Relaxed structures: Fm-3m CaO(100) on R-3m SrNiF6(10-10)

4 cells of CaO(100) on 1 of SrNiF6(10-10), with [01-1] along [0001]; the film is strained by +3.9% and −2.6% in the plane and −0.2% along its normal. The learned potential PET-MAD placed the film on the substrate, for up to three pairs of terminations. DFT then relaxed up to 6 Å on each side of the interface, with the rest of the substrate held and the rest of the film rigid, and the same atoms of each slab alone.

The interface (32 Ca, 54 F, 9 Ni, 32 O and 9 Sr atoms), relaxed in r2SCAN+rVV10:
136
Lattice="6.6016 0 0 0 7.0419 0 0 0 51.2" pbc="T T F"
F 4.314 7.032 6.684
F 6.526 1.197 7.329
F 6.535 5.846 7.341
Ni 5.45 0 8.038
Sr 2.124 0 8.28
F 4.389 1.268 8.758
F 6.538 3.511 8.764
F 4.393 5.772 8.764
F 2.123 2.315 9.306
F 2.119 4.729 9.3
F 6.509 0.005 9.493
Ni 1.083 3.522 10.094
Sr 4.429 3.521 10.191
F 2.215 7.038 10.815
F 0.07 2.296 10.876
F 0.068 4.75 10.87
F 4.356 1.223 11.492
F 2.225 3.526 11.475
F 4.36 5.82 11.497
Ni 3.297 0 12.224
Sr 6.588 0 12.2
F 4.428 3.521 12.835
F 2.228 1.227 12.928
F 2.228 5.815 12.928
F 6.575 2.294 13.543
F 6.575 4.748 13.543
F 4.374 0 13.636
Sr 2.2 3.521 14.252
Ni 5.501 3.521 14.252
F 0.027 0 14.868
F 4.428 2.294 14.96
F 4.428 4.748 14.96
F 2.174 1.227 15.576
F 2.174 5.815 15.576
F 6.575 3.521 15.669
Ni 1.1 0 16.285
Sr 4.401 0 16.285
F 2.228 3.521 16.9
F 0.027 1.227 16.993
F 0.027 5.815 16.993
F 4.374 2.294 17.609
F 4.374 4.748 17.609
F 2.174 0 17.702
Sr 0 3.521 18.317
Ni 3.301 3.521 18.317
F 4.428 0 18.933
F 2.228 2.294 19.026
F 2.228 4.748 19.026
F 6.575 1.227 19.642
F 6.575 5.815 19.642
F 4.375 3.521 19.735
Sr 2.214 0.001 20.332
Ni 5.507 0 20.351
F 4.439 1.22 21.101
F 6.581 3.522 21.141
F 4.439 5.822 21.101
F 2.138 2.287 21.734
F 2.136 4.76 21.734
F 0.026 0.001 21.755
Sr 4.351 3.522 22.303
Ni 1.115 3.523 22.518
F 2.235 0.004 23.213
F 0.052 2.312 23.326
F 0.05 4.733 23.327
F 2.269 3.523 23.849
F 4.382 1.279 23.904
F 4.38 5.769 23.906
Sr 0.025 0.002 24.166
Ni 3.349 0.004 24.656
F 2.271 1.238 25.458
F 2.267 5.815 25.458
F 4.725 0.004 25.954
Ca 4.846 1.746 27.721
Ca 1.613 1.773 27.679
Ca 1.613 5.28 27.679
Ca 4.846 5.308 27.722
O 6.564 0.006 27.803
O 6.509 3.527 27.814
O 3.25 3.526 27.871
O 3.166 0.006 28.027
Ca 6.539 0.006 30.136
Ca 6.53 3.527 30.129
Ca 3.222 0.006 30.207
O 1.568 1.776 30.168
O 4.889 1.762 30.153
Ca 3.228 3.527 30.151
O 1.568 5.278 30.168
O 4.889 5.292 30.153
O 3.229 0.006 32.545
O 6.53 0.006 32.545
Ca 1.579 1.766 32.545
Ca 4.88 1.766 32.545
O 3.229 3.527 32.545
O 6.53 3.527 32.545
Ca 1.579 5.287 32.545
Ca 4.88 5.287 32.545
Ca 3.229 0.006 34.937
Ca 6.53 0.006 34.937
O 1.579 1.766 34.937
O 4.88 1.766 34.937
Ca 3.229 3.527 34.937
Ca 6.53 3.527 34.937
O 1.579 5.287 34.937
O 4.88 5.287 34.937
O 3.229 0.006 37.329
O 6.53 0.006 37.329
Ca 1.579 1.766 37.329
Ca 4.88 1.766 37.329
O 3.229 3.527 37.329
O 6.53 3.527 37.329
Ca 1.579 5.287 37.329
Ca 4.88 5.287 37.329
Ca 3.229 0.006 39.721
Ca 6.53 0.006 39.721
O 1.579 1.766 39.721
O 4.88 1.766 39.721
Ca 3.229 3.527 39.721
Ca 6.53 3.527 39.721
O 1.579 5.287 39.721
O 4.88 5.287 39.721
O 3.228 0.005 42.094
O 6.529 0.005 42.094
Ca 1.581 1.766 42.103
Ca 4.881 1.766 42.103
O 3.228 3.526 42.094
O 6.529 3.526 42.094
Ca 1.581 5.287 42.103
Ca 4.881 5.287 42.103
O 1.578 1.763 44.427
O 4.879 1.763 44.427
O 1.578 5.284 44.427
O 4.879 5.284 44.427
Ca 3.23 0.003 44.456
Ca 6.531 0.003 44.456
Ca 3.23 3.524 44.456
Ca 6.531 3.524 44.456

The strained slab of Fm-3m CaO(100) alone (32 Ca and 32 O atoms), relaxed in r2SCAN+rVV10:
64
Lattice="6.6016 0 0 0 7.0419 0 0 0 30.24" pbc="T T F"
O 3.227 0.007 6.827
O 6.528 0.007 6.827
Ca 1.577 1.767 6.807
Ca 4.878 1.767 6.807
O 3.227 3.528 6.827
O 6.528 3.528 6.827
Ca 1.577 5.288 6.807
Ca 4.878 5.288 6.807
O 1.577 1.768 9.145
O 4.878 1.768 9.145
O 1.577 5.289 9.145
O 4.878 5.289 9.145
Ca 3.227 0.007 9.155
Ca 6.528 0.007 9.155
Ca 3.227 3.528 9.155
Ca 6.528 3.528 9.155
O 3.227 0.008 11.532
O 6.528 0.008 11.532
Ca 1.577 1.768 11.532
Ca 4.878 1.768 11.532
O 3.227 3.529 11.532
O 6.528 3.529 11.532
Ca 1.577 5.289 11.532
Ca 4.878 5.289 11.532
Ca 3.227 0.008 13.924
Ca 6.528 0.008 13.924
O 1.577 1.768 13.924
O 4.878 1.768 13.924
Ca 3.227 3.529 13.924
Ca 6.528 3.529 13.924
O 1.577 5.289 13.924
O 4.878 5.289 13.924
O 3.227 0.008 16.317
O 6.528 0.008 16.317
Ca 1.577 1.768 16.317
Ca 4.878 1.768 16.317
O 3.227 3.529 16.317
O 6.528 3.529 16.317
Ca 1.577 5.289 16.317
Ca 4.878 5.289 16.317
Ca 3.227 0.008 18.709
Ca 6.528 0.008 18.709
O 1.577 1.768 18.709
O 4.878 1.768 18.709
Ca 3.227 3.529 18.709
Ca 6.528 3.529 18.709
O 1.577 5.289 18.709
O 4.878 5.289 18.709
O 3.226 0.007 21.082
O 6.527 0.007 21.082
Ca 1.579 1.768 21.091
Ca 4.88 1.768 21.091
O 3.226 3.528 21.082
O 6.527 3.528 21.082
Ca 1.579 5.289 21.091
Ca 4.88 5.289 21.091
Ca 3.228 0.005 23.444
Ca 6.529 0.005 23.444
O 1.576 1.765 23.414
O 4.877 1.765 23.414
Ca 3.228 3.526 23.444
Ca 6.529 3.526 23.444
O 1.576 5.286 23.414
O 4.877 5.286 23.414
